Relaxed point defects in Fe7Ni (Im-3m)

Each is one defect in a periodic cell, named by the atoms that it adds and removes. Nearby atoms may have rearranged, and its site needn't be the most stable one. Unless it was free, the lattice is the bulk crystal's, which may come from another functional.

One Fe vacancy (Fe55Ni8, net moment 158 μB), relaxed in r2SCAN:
63
Lattice="5.7062 5.7062 -5.7062 5.7062 5.7062 5.7062 5.7062 -5.7062 5.7062" pbc="T T T"
Ni 2.853 2.853 -2.853
Fe 5.706 2.853 -2.853
Fe 5.706 5.672 -2.853
Fe 8.551 5.724 -2.853
Fe 1.431 1.425 -1.421
Fe 9.981 1.425 -1.421
Fe 7.138 4.285 -1.425
Fe 9.981 4.281 -1.421
Fe 9.99 7.126 -1.42
Fe 2.853 0 0
Fe 8.559 0 0
Ni 11.412 0.018 0.018
Fe 5.706 2.853 -0.003
Fe 8.568 2.853 0.017
Fe 8.559 5.706 0
Ni 11.412 5.688 0.018
Fe 11.412 8.559 0.003
Fe 1.431 -1.421 1.425
Fe 9.981 -1.421 1.425
Fe 4.284 1.42 1.42
Fe 7.128 1.42 1.42
Fe 7.128 4.286 1.42
Fe 7.138 7.131 1.421
Fe 9.981 7.128 1.425
Fe 10.041 1.494 1.494
Fe 12.784 1.494 1.494
Fe 10.041 4.212 1.494
Fe 12.784 4.212 1.494
Ni 2.853 -2.853 2.853
Fe 5.706 -2.853 2.853
Fe 5.706 -0.003 2.853
Fe 8.568 0.017 2.853
Ni 2.903 2.853 2.853
Fe 5.706 2.853 2.853
Ni 8.509 2.853 2.853
Fe 8.568 5.689 2.853
Fe 11.412 5.74 2.853
Fe 14.257 5.689 2.853
Fe 10.041 1.494 4.212
Fe 12.784 1.494 4.212
Fe 10.041 4.212 4.212
Fe 12.784 4.212 4.212
Fe 7.138 -1.425 4.285
Fe 9.981 -1.421 4.281
Fe 7.128 1.42 4.286
Fe 7.128 4.286 4.286
Fe 15.697 4.286 4.286
Fe 9.981 7.128 4.281
Fe 12.844 7.128 4.281
Fe 5.706 -2.853 5.672
Fe 8.551 -2.853 5.724
Fe 8.559 0 5.706
Ni 11.412 0.018 5.688
Fe 8.568 2.853 5.689
Fe 11.412 2.853 5.74
Fe 14.257 2.853 5.689
Ni 11.412 5.688 5.688
Fe 9.99 -1.42 7.126
Fe 7.138 1.421 7.131
Fe 9.981 1.425 7.128
Fe 9.981 4.281 7.128
Fe 12.844 4.281 7.128
Fe 11.412 0.003 8.559

One Ni vacancy (Fe56Ni7, net moment 158.2 μB), relaxed in r2SCAN:
63
Lattice="5.7062 5.7062 -5.7062 5.7062 5.7062 5.7062 5.7062 -5.7062 5.7062" pbc="T T T"
Fe 4.337 4.337 -4.337
Ni 2.853 2.853 -2.853
Fe 5.706 2.864 -2.864
Fe 5.706 5.706 -2.81
Fe 1.369 1.369 -1.369
Fe 4.281 1.434 -1.434
Fe 7.132 1.434 -1.434
Fe 4.272 4.272 -1.426
Fe 7.14 4.272 -1.426
Fe 7.14 7.14 -1.426
Fe 2.896 0 0
Ni 5.706 0 0
Fe 8.517 0 0
Fe 2.842 2.842 0
Fe 8.57 2.842 0
Fe 5.706 2.853 0
Ni 5.706 5.706 0
Fe 8.559 5.706 0
Fe 8.57 8.57 0
Fe 1.369 -1.369 1.369
Fe 4.281 -1.434 1.434
Fe 7.132 -1.434 1.434
Fe 1.369 1.369 1.369
Fe 4.281 1.434 1.434
Fe 7.132 1.434 1.434
Fe 10.043 1.369 1.369
Fe 4.272 4.272 1.426
Fe 7.14 4.272 1.426
Fe 9.978 4.281 1.434
Fe 7.14 7.14 1.426
Fe 9.978 7.132 1.434
Fe 2.842 0 2.842
Fe 8.57 0 2.842
Fe 11.412 2.842 2.842
Fe 5.706 5.706 2.81
Ni 2.853 -2.853 2.853
Fe 5.706 -2.864 2.864
Fe 5.706 0 2.853
Ni 2.853 2.853 2.853
Fe 5.706 2.864 2.864
Ni 8.559 2.853 2.853
Fe 8.549 5.706 2.864
Fe 11.412 5.706 2.853
Fe 4.337 -4.337 4.337
Fe 4.272 -1.426 4.272
Fe 7.14 -1.426 4.272
Fe 4.272 1.426 4.272
Fe 7.14 1.426 4.272
Fe 9.978 1.434 4.281
Fe 4.337 4.337 4.337
Fe 7.076 4.337 4.337
Fe 9.987 4.272 4.272
Fe 12.838 4.272 4.272
Fe 5.706 -2.81 5.706
Ni 5.706 0 5.706
Fe 8.559 0 5.706
Fe 5.706 2.81 5.706
Fe 8.549 2.864 5.706
Fe 11.412 2.853 5.706
Fe 7.14 -1.426 7.14
Fe 7.14 1.426 7.14
Fe 9.978 1.434 7.132
Fe 8.57 0 8.57
